Relaxed point defects in Mg2PN3 (Cmc21)

Each is one defect in a periodic cell, named by the atoms that it adds and removes. Nearby atoms may have rearranged, and its site needn't be the most stable one. Unless it was free, the lattice is the bulk crystal's, which may come from another functional.

N in place of one Mg atom (Mg23N37P12, charge -4, atomic moments summing to 0.7 μB), loosely relaxed in r2SCAN:
72
Lattice="9.7234 0 0 4.8617 8.4794 0 4.8617 2.8265 9.4153" pbc="T T T"
N 4.767 0.696 1.624
N 9.568 3.486 1.615
N 4.973 6.23 1.636
N 10.99 1.194 1.82
N 3.462 3.892 1.802
N 11.077 6.793 1.832
N 8.316 1.102 1.884
Mg 11.279 4.7 2.026
Mg 13.032 7.521 2.041
N 6.196 3.892 2.088
N 8.373 6.818 2.074
Mg 6.453 1.845 2.28
P 9.646 1.94 2.268
P 4.774 4.684 2.283
Mg 8.066 4.785 2.341
P 9.773 7.621 2.277
Mg 3.09 1.722 2.639
Mg 6.511 7.822 2.714
N 9.628 2.28 3.89
N 4.571 4.909 3.923
N 9.998 7.951 3.908
N 11.041 4.563 4.234
N 13.285 7.363 4.184
N 4.107 2.128 4.348
N 6.581 1.674 4.412
N 8.347 4.619 4.427
N 6.24 6.732 4.414
N 7.402 8.822 4.415
Mg 6.326 3.781 4.492
Mg 11.398 6.591 4.517
Mg 8.253 6.831 4.481
P 9.693 3.733 4.626
Mg 12.856 3.792 4.63
P 14.473 6.373 4.642
Mg 13.242 9.351 4.597
P 10.017 9.463 4.661
Mg 16.276 7.825 6.149
Mg 7.983 10.148 6.231
N 9.733 3.429 6.307
N 14.286 6.197 6.297
N 9.835 9.097 6.305
N 6.115 3.975 6.637
N 11.103 6.744 6.624
N 13.102 3.831 6.745
Mg 8.062 4.778 6.716
N 8.385 6.83 6.686
N 13.25 9.573 6.691
Mg 11.353 10.411 6.866
Mg 11.245 4.714 6.971
P 14.448 4.712 7.016
P 9.768 7.582 7.002
Mg 12.956 7.574 7.006
N 15.93 9.603 7.003
P 14.574 10.398 7.086
N 14.47 5.048 8.665
N 9.797 7.855 8.67
N 14.46 10.745 8.738
N 8.304 4.572 8.862
N 11.017 4.568 9.044
N 11.087 10.22 8.951
Mg 8.073 6.6 9.119
N 15.888 7.34 9.124
N 13.15 7.419 9.055
Mg 16.175 9.394 9.082
Mg 12.931 3.684 9.165
Mg 6.412 3.8 9.231
N 18.102 10.145 9.176
P 9.616 3.802 9.362
Mg 11.291 6.58 9.391
P 14.513 6.589 9.375
P 9.769 9.398 9.391
Mg 12.935 9.47 9.393

Mg in place of one N atom (Mg25N35P12, charge +1), loosely relaxed in r2SCAN:
72
Lattice="9.7234 0 0 4.8617 8.4794 0 4.8617 2.8265 9.4153" pbc="T T T"
N 4.767 0.606 1.566
N 9.632 3.376 1.628
N 4.821 6.29 1.577
N 8.17 1.042 1.69
N 1.287 1.092 1.915
N 6.171 3.953 1.908
N 3.456 3.961 2.04
N 8.338 6.689 2.009
N 11.052 6.796 2.031
Mg 3.199 1.889 2.117
Mg 6.366 1.894 2.054
Mg 12.968 7.556 2.141
P 9.502 1.759 2.249
Mg 8.096 4.596 2.177
Mg 11.218 4.709 2.248
Mg 6.431 7.544 2.171
P 4.839 4.772 2.292
P 9.67 7.577 2.289
N 4.913 5.112 3.947
N 9.61 7.921 3.96
Mg 10.933 1.4 4.154
N 6.188 1.752 4.225
N 3.406 1.735 4.273
N 8.395 4.334 4.306
Mg 8.193 6.333 4.313
N 6.289 7.45 4.28
N 13.279 7.474 4.268
N 11.106 4.748 4.412
Mg 12.992 9.545 4.421
Mg 6.44 3.772 4.534
Mg 12.981 3.866 4.501
Mg 11.332 6.749 4.484
P 14.626 6.655 4.625
P 9.704 9.483 4.571
P 9.88 3.692 4.733
Mg 7.645 8.499 5.403
N 14.581 6.335 6.29
N 9.58 9.186 6.268
N 9.771 3.535 6.447
N 8.278 6.866 6.547
N 13.238 9.677 6.541
N 6.188 3.964 6.628
N 11.056 6.91 6.628
N 15.959 9.575 6.584
N 13.189 4.029 6.659
Mg 11.295 4.854 6.818
Mg 12.988 7.625 6.842
Mg 8.112 4.736 6.874
Mg 11.305 10.396 6.885
P 14.572 4.794 6.977
P 9.677 7.63 6.979
P 14.599 10.437 6.979
Mg 17.81 10.538 6.978
Mg 16.007 7.482 7.181
N 14.596 5.072 8.635
N 9.629 7.872 8.636
N 14.578 10.66 8.66
N 8.297 4.562 9.004
N 11.002 4.601 8.975
N 13.208 7.378 8.981
N 11.064 10.17 8.977
N 18.048 10.22 8.996
Mg 12.919 3.826 9.109
Mg 6.396 3.766 9.231
Mg 11.27 6.642 9.207
N 15.919 7.395 9.179
P 9.671 3.756 9.305
P 9.679 9.411 9.332
Mg 12.979 9.408 9.297
Mg 8.106 6.601 9.365
P 14.537 6.554 9.412
Mg 16.153 9.453 9.359

Mg in place of one N atom (Mg25N35P12, charge +3), loosely relaxed in r2SCAN:
72
Lattice="9.7234 0 0 4.8617 8.4794 0 4.8617 2.8265 9.4153" pbc="T T T"
N 9.926 3.368 1.544
N 4.877 0.638 1.607
N 4.896 6.351 1.638
N 8.347 1.143 1.92
N 3.48 4.008 1.913
N 6.255 4.058 1.936
Mg 8.355 4.588 1.864
N 10.981 6.745 1.921
N 8.227 6.842 1.947
Mg 6.338 7.955 1.901
Mg 3.371 1.987 2.084
Mg 12.905 7.561 2.132
Mg 6.447 1.943 2.203
P 4.818 4.776 2.242
Mg 11.327 4.759 2.21
P 9.74 1.873 2.281
P 9.661 7.587 2.288
Mg 6.801 5.821 3.099
N 9.72 2.246 3.932
N 4.948 5.079 3.934
N 9.726 7.892 3.948
N 3.463 1.734 4.19
N 8.318 4.648 4.182
N 6.202 1.742 4.313
N 11.063 4.602 4.315
N 6.248 7.408 4.266
N 13.214 7.409 4.252
Mg 12.98 3.787 4.518
Mg 11.321 6.65 4.547
P 9.687 3.81 4.599
P 14.55 6.635 4.639
P 9.686 9.431 4.61
Mg 12.977 9.441 4.55
Mg 16.163 9.486 4.634
Mg 6.46 3.704 4.657
Mg 8.296 6.741 4.792
N 9.63 3.502 6.266
N 14.574 6.328 6.284
N 9.647 9.157 6.291
N 13.216 3.965 6.601
N 6.234 3.988 6.701
N 11.09 6.839 6.675
N 13.181 9.612 6.681
N 15.911 9.661 6.677
Mg 11.285 4.75 6.841
N 8.371 6.81 6.796
Mg 13.002 7.577 6.943
Mg 16.156 7.606 6.915
Mg 11.27 10.364 6.862
Mg 8.159 4.776 6.967
P 14.549 4.786 6.954
P 9.743 7.65 7.036
P 14.531 10.45 6.99
Mg 17.82 10.418 6.956
N 14.539 5.07 8.611
N 14.527 10.756 8.648
N 9.793 7.973 8.683
Mg 6.444 3.866 8.869
N 11.041 4.597 8.984
N 15.967 7.405 8.954
N 8.311 4.603 9.139
N 13.262 7.396 9.11
N 18.035 10.23 9.067
N 11.038 10.359 9.085
Mg 12.953 3.819 9.234
Mg 11.313 6.627 9.202
Mg 8.148 6.691 9.177
Mg 12.95 9.49 9.222
Mg 16.105 9.454 9.225
P 14.657 6.571 9.305
P 9.707 3.777 9.368
P 9.7 9.481 9.377

Mg in place of one N atom (Mg25N35P12, charge +5), loosely relaxed in r2SCAN:
72
Lattice="9.7234 0 0 4.8617 8.4794 0 4.8617 2.8265 9.4153" pbc="T T T"
N 4.796 0.58 1.577
N 9.632 3.46 1.586
N 4.85 6.289 1.591
P 9.641 1.895 1.884
N 6.181 3.946 1.903
N 3.475 3.975 2.039
N 8.323 6.708 2.007
N 8.294 1.138 2.083
N 11.032 1.202 2.06
Mg 3.295 1.928 2.115
Mg 6.342 1.929 2.099
Mg 8.046 4.666 2.055
Mg 11.281 4.717 2.103
N 11.054 6.775 2.057
Mg 6.42 7.551 2.12
Mg 12.985 7.487 2.176
P 4.862 4.772 2.295
P 9.673 7.565 2.309
N 4.954 5.1 3.958
N 9.616 7.883 3.975
N 6.16 1.764 4.229
N 8.314 4.398 4.225
N 11.078 4.45 4.221
Mg 8.043 6.412 4.194
Mg 15.941 9.698 4.205
N 3.411 1.689 4.262
N 13.223 7.371 4.295
N 6.237 7.509 4.284
Mg 13.05 3.802 4.491
Mg 11.296 6.638 4.451
Mg 12.789 9.329 4.47
Mg 6.39 3.753 4.587
P 14.613 6.627 4.641
P 9.705 9.45 4.575
P 9.704 4.062 4.826
Mg 7.714 8.474 5.466
N 9.723 3.534 6.348
N 14.591 6.322 6.315
N 9.605 9.154 6.273
N 15.961 9.643 6.495
N 13.234 9.657 6.479
N 13.194 4.015 6.646
N 8.252 6.85 6.574
N 11.005 6.781 6.589
N 6.201 3.957 6.709
Mg 12.939 7.567 6.818
Mg 11.288 10.367 6.89
P 14.582 10.402 6.941
Mg 8.064 4.818 6.978
Mg 11.34 4.794 6.988
P 14.561 4.787 6.986
P 9.674 7.594 6.977
Mg 17.85 10.529 7.018
Mg 15.989 7.521 7.146
N 9.668 7.898 8.625
N 14.572 10.676 8.605
N 14.565 5.082 8.694
Mg 6.466 3.77 9.029
N 8.344 4.585 9.042
N 13.18 7.419 8.963
N 11.071 10.222 9.022
N 11.059 4.558 9.054
N 15.921 7.439 9.146
N 18.055 10.257 9.076
Mg 12.93 3.798 9.176
Mg 11.249 6.642 9.227
P 9.695 3.736 9.34
Mg 8.137 6.647 9.347
P 14.529 6.642 9.325
Mg 12.974 9.448 9.29
P 9.699 9.421 9.356
Mg 16.15 9.496 9.376

Mg in place of one N atom (Mg25N35P12, charge -1), loosely relaxed in r2SCAN:
72
Lattice="9.7234 0 0 4.8617 8.4794 0 4.8617 2.8265 9.4153" pbc="T T T"
P 9.682 3.726 0.007
N 9.636 3.403 1.626
N 4.81 6.294 1.596
N 4.761 0.718 1.681
N 8.149 1.094 1.671
N 10.971 1.095 1.944
N 6.167 3.981 1.926
N 8.342 6.738 2.003
N 11.053 6.85 2.015
Mg 3.167 1.911 2.147
Mg 6.362 1.929 2.087
N 3.447 3.974 2.065
Mg 8.097 4.67 2.088
Mg 6.446 7.539 2.137
Mg 12.949 7.594 2.079
Mg 11.221 4.785 2.221
P 9.457 1.822 2.275
P 4.828 4.783 2.313
P 9.672 7.632 2.267
N 4.907 5.099 3.966
N 9.613 7.936 3.982
Mg 10.876 1.359 4.078
N 8.425 4.35 4.221
N 13.295 7.461 4.241
N 3.389 1.743 4.324
N 6.196 1.76 4.281
Mg 8.241 6.336 4.292
N 6.307 7.414 4.273
N 11.135 4.886 4.411
Mg 6.483 3.786 4.514
Mg 12.944 3.876 4.505
Mg 11.348 6.829 4.487
Mg 13.022 9.502 4.503
P 9.964 3.742 4.579
P 14.631 6.649 4.621
P 9.696 9.486 4.596
Mg 7.62 8.483 5.442
N 9.815 3.406 6.285
N 14.577 6.319 6.291
N 9.571 9.169 6.296
P 14.633 10.154 6.291
N 6.196 3.957 6.617
N 8.311 6.807 6.555
N 13.182 4.017 6.675
N 11.06 6.897 6.666
N 13.146 9.554 6.749
Mg 11.236 4.806 6.818
N 16.056 9.399 6.841
Mg 8.186 4.62 6.907
Mg 12.981 7.554 6.911
Mg 11.289 10.378 6.902
P 14.575 4.776 6.977
P 9.677 7.612 6.997
Mg 17.784 10.518 7.011
Mg 16.061 7.37 7.219
N 14.6 5.068 8.633
N 9.609 7.887 8.654
N 14.577 10.733 8.847
N 8.277 4.588 9.046
N 10.965 4.661 8.982
N 13.202 7.367 9.024
N 11.053 10.188 9.011
N 18.057 10.257 9.041
Mg 12.869 3.857 9.1
Mg 13.048 9.49 9.081
Mg 11.255 6.657 9.217
N 15.929 7.375 9.208
Mg 16.087 9.5 9.175
Mg 6.397 3.775 9.273
P 9.662 3.733 9.353
Mg 8.114 6.595 9.394
P 9.671 9.433 9.352

Mg in place of one N atom (Mg25N35P12, charge -3), loosely relaxed in r2SCAN:
72
Lattice="9.7234 0 0 4.8617 8.4794 0 4.8617 2.8265 9.4153" pbc="T T T"
Mg 8.13 0.962 0.162
N 9.699 3.759 1.334
P 10.88 2.397 1.411
N 4.833 0.558 1.572
N 4.93 6.266 1.591
N 6.294 3.933 1.92
N 11.048 6.633 1.91
N 3.596 3.96 2.029
N 8.396 6.659 2.043
N 7.907 0.804 2.157
Mg 3.261 1.782 2.244
Mg 6.337 1.884 2.238
Mg 12.904 7.357 2.181
Mg 6.58 7.518 2.202
Mg 8.194 4.606 2.286
Mg 11.304 4.642 2.285
P 4.962 4.748 2.287
P 9.754 7.51 2.275
Mg 9.72 1.077 2.598
N 9.812 7.863 3.948
N 4.967 5.025 3.951
N 3.489 1.664 4.326
N 9.7 2.112 4.262
N 11.07 4.501 4.345
N 13.212 7.288 4.317
N 6.146 1.803 4.433
Mg 13.009 3.729 4.424
N 8.367 4.49 4.402
N 6.246 7.343 4.408
Mg 12.871 9.421 4.42
Mg 8.182 6.562 4.469
Mg 11.299 6.524 4.582
Mg 16.199 9.436 4.639
P 9.735 3.62 4.722
Mg 6.466 3.79 4.658
P 14.597 6.532 4.655
P 9.705 9.383 4.683
N 14.537 6.256 6.279
N 9.699 9.07 6.337
N 9.767 3.487 6.419
N 13.232 3.88 6.485
N 8.371 6.75 6.554
N 13.208 9.628 6.626
N 11.07 6.748 6.667
Mg 16.192 7.515 6.736
N 15.969 9.599 6.703
N 6.201 3.981 6.777
Mg 8.18 4.733 6.848
Mg 12.97 7.592 6.786
Mg 11.301 10.353 6.828
Mg 11.373 4.681 6.921
Mg 17.859 10.39 6.941
P 14.481 4.752 6.985
P 9.691 7.527 7.002
P 14.583 10.396 6.991
N 14.257 5.144 8.543
N 15.909 7.387 8.713
N 9.651 7.804 8.671
N 14.594 10.642 8.675
N 13.13 7.521 8.81
N 8.444 4.513 8.897
N 11.069 10.153 8.923
Mg 6.448 3.774 9.003
N 11.125 4.517 9.017
N 18.095 10.188 9.031
Mg 11.334 6.584 9.204
P 14.486 6.739 9.151
Mg 16.172 9.363 9.161
P 9.757 3.714 9.316
P 9.726 9.367 9.332
Mg 12.976 9.459 9.257
Mg 7.963 6.47 9.368

Mg in place of one N atom (Mg25N35P12, charge +2, atomic moments summing to 0.6 μB), loosely relaxed in r2SCAN:
72
Lattice="9.7234 0 0 4.8617 8.4794 0 4.8617 2.8265 9.4153" pbc="T T T"
N 4.787 0.603 1.571
N 9.647 3.418 1.607
N 4.827 6.296 1.581
N 1.308 1.117 1.92
N 8.222 1.1 1.855
N 6.17 3.96 1.902
N 3.464 3.965 2.028
N 8.34 6.701 2.001
N 11.062 6.795 2.042
Mg 3.236 1.901 2.112
Mg 6.36 1.917 2.082
Mg 8.081 4.624 2.139
Mg 6.435 7.546 2.147
P 9.595 1.855 2.2
Mg 11.242 4.713 2.201
Mg 12.979 7.554 2.161
P 4.842 4.778 2.288
P 9.676 7.576 2.296
N 4.91 5.116 3.946
N 9.618 7.906 3.967
Mg 10.979 1.333 4.174
N 6.177 1.761 4.233
N 3.406 1.716 4.266
N 8.345 4.366 4.274
N 11.078 4.612 4.339
Mg 8.15 6.357 4.287
N 6.272 7.479 4.274
N 13.258 7.459 4.279
Mg 12.941 9.5 4.449
Mg 6.414 3.776 4.545
Mg 12.996 3.841 4.494
Mg 11.313 6.674 4.472
P 14.618 6.656 4.626
P 9.705 9.471 4.574
P 9.774 3.704 4.704
Mg 7.665 8.498 5.43
N 14.583 6.333 6.29
N 9.585 9.176 6.272
N 9.74 3.509 6.398
N 6.191 3.963 6.647
N 13.19 4.029 6.644
N 8.265 6.863 6.554
N 11.032 6.855 6.617
N 15.959 9.59 6.561
N 13.227 9.651 6.554
Mg 11.29 4.805 6.85
Mg 12.964 7.596 6.837
Mg 8.103 4.752 6.889
Mg 11.298 10.393 6.892
P 14.568 4.793 6.976
P 9.672 7.617 6.977
P 14.588 10.418 6.972
Mg 17.818 10.547 7.006
Mg 15.996 7.495 7.166
N 14.59 5.077 8.643
N 9.637 7.887 8.632
N 14.584 10.664 8.648
N 8.323 4.569 9.009
N 11.033 4.58 8.997
N 13.197 7.384 8.979
N 11.07 10.188 8.992
N 18.054 10.25 9.035
Mg 6.418 3.775 9.195
Mg 12.943 3.836 9.19
Mg 11.262 6.637 9.206
N 15.919 7.413 9.161
P 9.687 3.748 9.316
Mg 8.113 6.613 9.349
P 9.688 9.422 9.341
Mg 12.982 9.418 9.278
P 14.538 6.578 9.379
Mg 16.158 9.468 9.368

Mg in place of one N atom (Mg25N35P12, charge +4, atomic moments summing to 0.5 μB), loosely relaxed in r2SCAN:
72
Lattice="9.7234 0 0 4.8617 8.4794 0 4.8617 2.8265 9.4153" pbc="T T T"
N 4.796 0.596 1.577
N 9.634 3.462 1.592
N 4.839 6.298 1.593
N 6.171 3.952 1.887
N 11.034 1.187 2.019
P 9.64 1.913 1.996
N 3.469 3.978 2.029
N 8.33 6.713 2.001
N 11.059 6.791 2.049
N 8.282 1.143 2.055
Mg 3.286 1.93 2.118
Mg 6.343 1.934 2.109
Mg 8.044 4.663 2.083
Mg 11.273 4.728 2.137
Mg 6.428 7.552 2.124
Mg 12.983 7.512 2.187
P 4.854 4.777 2.289
P 9.675 7.574 2.304
N 4.94 5.107 3.951
N 9.617 7.891 3.973
Mg 11.037 1.277 4.215
N 6.165 1.762 4.239
N 8.309 4.393 4.235
Mg 8.081 6.394 4.229
N 3.407 1.699 4.262
N 11.074 4.503 4.256
N 13.228 7.4 4.299
N 6.244 7.51 4.272
Mg 13.028 3.817 4.488
Mg 11.291 6.636 4.464
Mg 12.844 9.391 4.487
Mg 6.393 3.761 4.581
P 14.615 6.639 4.634
P 9.702 9.456 4.579
P 9.712 3.838 4.713
Mg 7.693 8.482 5.455
N 9.728 3.487 6.336
N 14.597 6.324 6.302
N 9.597 9.161 6.276
N 13.226 9.631 6.537
N 15.965 9.608 6.535
N 13.196 4.021 6.637
N 11.009 6.795 6.606
N 8.255 6.853 6.569
N 6.203 3.957 6.698
Mg 12.946 7.562 6.82
Mg 8.101 4.783 6.919
Mg 11.307 4.773 6.919
Mg 11.29 10.371 6.898
P 14.566 4.791 6.98
P 9.672 7.6 6.978
P 14.583 10.393 6.955
Mg 17.838 10.538 7.021
Mg 15.996 7.508 7.155
N 9.655 7.905 8.627
N 14.58 10.674 8.623
N 14.571 5.085 8.671
N 8.347 4.583 9.024
N 11.06 4.556 9.031
N 13.182 7.405 8.969
N 11.07 10.222 9.025
Mg 6.456 3.785 9.06
N 18.057 10.269 9.074
Mg 12.945 3.822 9.187
Mg 11.249 6.635 9.205
N 15.92 7.43 9.154
P 9.698 3.739 9.332
Mg 8.131 6.637 9.341
P 14.53 6.624 9.333
Mg 12.978 9.437 9.273
P 9.695 9.428 9.358
Mg 16.156 9.49 9.372

Mg in place of one N atom (Mg25N35P12, charge -2, atomic moments summing to 0.6 μB), loosely relaxed in r2SCAN:
72
Lattice="9.7234 0 0 4.8617 8.4794 0 4.8617 2.8265 9.4153" pbc="T T T"
N 9.679 3.829 1.466
N 4.835 0.596 1.57
N 4.857 6.229 1.565
P 1.575 0.866 1.86
N 3.48 3.958 1.923
N 8.024 0.898 2.023
N 6.218 3.936 1.968
N 8.372 6.704 1.976
N 11.063 6.722 1.959
Mg 6.384 1.86 2.193
Mg 9.446 2.125 2.237
Mg 11.273 4.691 2.244
Mg 12.973 7.461 2.174
Mg 3.511 1.998 2.329
P 4.84 4.725 2.271
Mg 8.145 4.712 2.288
P 9.717 7.547 2.274
Mg 6.462 7.151 2.384
N 4.846 5.001 3.949
N 9.715 7.887 3.942
N 9.75 2.211 4.163
N 11.075 4.568 4.35
N 13.225 7.323 4.318
Mg 13.017 9.419 4.334
N 6.204 1.739 4.385
N 3.525 1.769 4.398
N 8.352 4.528 4.408
N 6.243 7.265 4.44
Mg 11.297 6.599 4.518
Mg 16.164 9.419 4.497
Mg 6.435 3.769 4.589
Mg 12.952 3.789 4.612
Mg 8.195 6.576 4.582
P 9.746 3.692 4.725
P 14.557 6.512 4.689
P 9.716 9.4 4.688
N 14.514 6.237 6.323
N 9.685 9.064 6.325
N 9.764 3.497 6.407
N 8.357 6.743 6.636
N 11.071 6.773 6.613
N 13.232 9.629 6.588
N 6.178 3.941 6.721
N 13.186 3.919 6.668
N 15.955 9.593 6.652
Mg 8.148 4.709 6.826
Mg 16.161 7.533 6.788
Mg 12.968 7.597 6.796
Mg 11.32 10.31 6.769
Mg 11.317 4.741 6.934
Mg 17.84 10.361 6.895
P 9.707 7.532 6.995
P 14.593 10.397 6.975
P 14.508 4.747 7.051
N 14.492 5.074 8.682
N 9.692 7.792 8.659
N 14.59 10.66 8.665
N 13.174 7.434 8.818
N 15.946 7.374 8.823
N 11.07 10.09 8.844
Mg 6.431 3.716 8.906
N 8.372 4.526 8.911
N 11.066 4.564 9.012
N 18.084 10.154 8.989
Mg 8.06 6.547 9.211
Mg 11.346 6.602 9.236
Mg 12.973 9.422 9.227
Mg 16.167 9.378 9.217
P 9.711 3.735 9.311
P 14.543 6.701 9.293
P 9.724 9.354 9.292
Mg 12.948 3.723 9.398

Mg in place of one P atom (Mg25N36P11, charge -3), relaxed in r2SCAN:
72
Lattice="9.7234 0 0 4.8617 8.4794 0 4.8617 2.8265 9.4153" pbc="T T T"
N 9.722 3.744 1.491
N 4.861 0.59 1.576
N 4.86 6.258 1.595
N 3.494 3.941 1.945
N 6.227 3.943 1.946
N 1.651 0.922 2.019
N 8.07 0.923 2.018
N 8.376 6.707 1.965
N 11.069 6.71 1.968
Mg 3.321 1.867 2.198
Mg 6.401 1.868 2.199
Mg 9.722 1.924 2.207
Mg 6.486 7.483 2.206
Mg 12.962 7.484 2.206
P 4.86 4.731 2.282
Mg 8.167 4.681 2.274
Mg 11.279 4.682 2.275
P 9.722 7.543 2.274
N 9.726 7.886 3.947
N 4.865 5.007 3.953
N 9.729 2.236 4.174
Mg 13.017 9.449 4.298
Mg 16.158 9.448 4.299
N 3.522 1.754 4.352
N 6.209 1.751 4.358
N 8.364 4.568 4.387
N 11.088 4.569 4.391
N 6.232 7.32 4.356
N 13.221 7.321 4.353
Mg 8.157 6.598 4.54
Mg 11.293 6.6 4.537
Mg 6.466 3.774 4.58
Mg 12.984 3.775 4.58
P 9.726 3.703 4.727
P 14.587 6.528 4.673
P 9.725 9.419 4.664
N 14.583 6.244 6.323
N 9.719 9.1 6.324
N 9.722 3.522 6.423
N 8.365 6.779 6.635
N 11.08 6.785 6.633
N 13.22 9.626 6.632
N 15.95 9.627 6.632
N 6.217 3.939 6.67
N 13.227 3.938 6.671
Mg 13 7.584 6.784
Mg 16.171 7.584 6.785
Mg 8.118 4.731 6.902
Mg 11.328 4.734 6.898
Mg 11.331 10.374 6.868
Mg 17.839 10.374 6.872
P 9.722 7.564 6.993
P 14.584 10.415 6.973
P 14.584 4.73 7.055
N 14.59 5.041 8.707
N 9.727 7.831 8.664
N 14.59 10.675 8.67
N 13.21 7.395 8.83
N 15.966 7.395 8.834
N 8.374 4.56 8.992
N 11.075 4.563 8.991
N 11.085 10.16 8.978
N 18.088 10.16 8.978
Mg 8.091 6.595 9.233
Mg 11.359 6.597 9.234
Mg 13 9.398 9.225
Mg 16.172 9.397 9.228
P 9.725 3.745 9.331
P 14.587 6.674 9.321
P 9.725 9.38 9.333
Mg 6.487 3.74 9.408
Mg 12.96 3.742 9.406

Mg in place of one P atom (Mg25N36P11, charge -2, atomic moments summing to 0.7 μB), loosely relaxed in r2SCAN:
72
Lattice="9.7234 0 0 4.8617 8.4794 0 4.8617 2.8265 9.4153" pbc="T T T"
N 9.723 3.765 1.489
N 4.866 0.601 1.591
N 4.861 6.252 1.595
N 3.491 3.94 1.944
N 6.229 3.946 1.946
N 1.634 0.906 1.993
N 8.084 0.915 1.989
N 8.378 6.725 1.964
N 11.078 6.732 1.97
Mg 3.318 1.882 2.201
Mg 6.397 1.895 2.213
Mg 9.734 1.963 2.173
Mg 6.48 7.451 2.206
Mg 12.979 7.451 2.215
P 4.858 4.726 2.283
Mg 8.16 4.7 2.261
Mg 11.287 4.7 2.264
P 9.724 7.552 2.284
N 4.862 5.006 3.955
N 9.728 7.881 3.952
N 9.707 2.225 4.135
N 3.515 1.745 4.343
N 6.229 7.322 4.347
N 13.222 7.326 4.348
Mg 16.158 9.434 4.348
N 6.211 1.745 4.352
N 11.084 4.548 4.379
N 8.359 4.555 4.374
Mg 13.004 9.432 4.388
Mg 8.155 6.594 4.543
Mg 11.293 6.59 4.545
Mg 6.457 3.774 4.588
Mg 12.987 3.77 4.588
P 9.717 3.707 4.717
P 14.588 6.528 4.672
P 9.723 9.413 4.663
N 14.582 6.246 6.321
N 9.718 9.097 6.322
N 9.72 3.515 6.409
N 8.364 6.773 6.636
N 11.079 6.776 6.638
N 13.219 9.626 6.635
N 15.946 9.63 6.618
N 6.22 3.938 6.686
N 13.228 3.935 6.688
Mg 12.997 7.577 6.796
Mg 16.173 7.581 6.79
Mg 8.121 4.73 6.91
Mg 11.325 4.729 6.906
Mg 11.324 10.369 6.875
Mg 17.842 10.367 6.874
P 9.72 7.561 6.992
P 14.584 10.415 6.978
P 14.586 4.736 7.055
N 14.596 5.053 8.71
N 9.725 7.833 8.661
N 14.595 10.678 8.672
N 13.207 7.402 8.837
N 15.967 7.407 8.837
N 8.378 4.557 9.008
N 11.088 4.556 9.015
N 11.085 10.161 8.983
N 18.089 10.165 8.988
Mg 8.092 6.601 9.23
Mg 11.355 6.604 9.231
Mg 13.001 9.402 9.224
Mg 16.175 9.402 9.234
Mg 6.483 3.737 9.346
P 9.73 3.741 9.344
Mg 12.984 3.744 9.327
P 14.588 6.688 9.317
P 9.726 9.376 9.334

P in place of one Mg atom (Mg23N36P13, charge +3), loosely relaxed in r2SCAN:
72
Lattice="9.7234 0 0 4.8617 8.4794 0 4.8617 2.8265 9.4153" pbc="T T T"
Mg 11.328 6.597 0.003
N 4.826 0.571 1.596
N 9.764 3.412 1.643
N 4.808 6.308 1.594
N 1.335 1.064 1.754
N 6.231 3.993 1.913
N 8.328 6.722 2.042
N 11.071 6.763 2.045
Mg 3.204 1.825 2.114
Mg 6.441 7.564 2.072
N 8.327 1.173 2.155
Mg 6.345 1.951 2.151
N 3.544 3.924 2.173
Mg 8.152 4.645 2.158
Mg 11.316 4.717 2.233
Mg 12.976 7.559 2.235
P 9.792 1.86 2.256
P 4.918 4.808 2.316
P 9.694 7.549 2.33
N 10.079 2.033 4.034
N 5.091 5.261 3.957
N 9.668 7.853 3.992
N 3.091 1.505 4.339
N 5.875 1.834 4.268
N 8.4 4.331 4.265
N 11.117 4.581 4.334
N 13.185 7.441 4.348
N 6.193 7.799 4.332
Mg 13.036 3.817 4.44
Mg 12.887 9.506 4.426
Mg 8.116 6.526 4.468
Mg 6.439 3.79 4.603
Mg 11.289 6.625 4.575
P 9.824 3.743 4.693
P 14.556 6.725 4.692
P 9.552 9.325 4.69
P 16.134 9.425 4.742
N 9.801 3.478 6.34
N 14.663 6.378 6.316
N 9.594 9.118 6.33
N 15.924 9.598 6.402
N 13.271 3.997 6.534
N 8.347 6.727 6.575
N 13.181 9.671 6.55
N 6.252 3.973 6.707
N 11.072 6.825 6.708
Mg 8.169 4.719 6.927
Mg 11.376 4.771 6.924
Mg 12.99 7.605 6.91
Mg 11.242 10.364 6.895
P 14.605 4.792 6.978
Mg 16.249 7.514 7.034
P 9.661 7.558 7.009
P 14.514 10.441 6.953
Mg 17.846 10.483 6.993
N 14.557 5.068 8.644
N 14.656 10.628 8.604
N 9.617 7.861 8.67
N 8.396 4.521 9.017
N 13.26 7.403 9.045
N 11.078 10.151 8.993
N 18.055 10.258 9.042
Mg 6.446 3.758 9.104
N 11.119 4.536 9.061
N 15.992 7.385 9.094
Mg 11.306 6.643 9.213
P 9.756 3.721 9.349
P 9.687 9.403 9.343
Mg 12.998 9.421 9.312
Mg 13.017 3.82 9.379
Mg 8.158 6.562 9.383
P 14.604 6.576 9.379
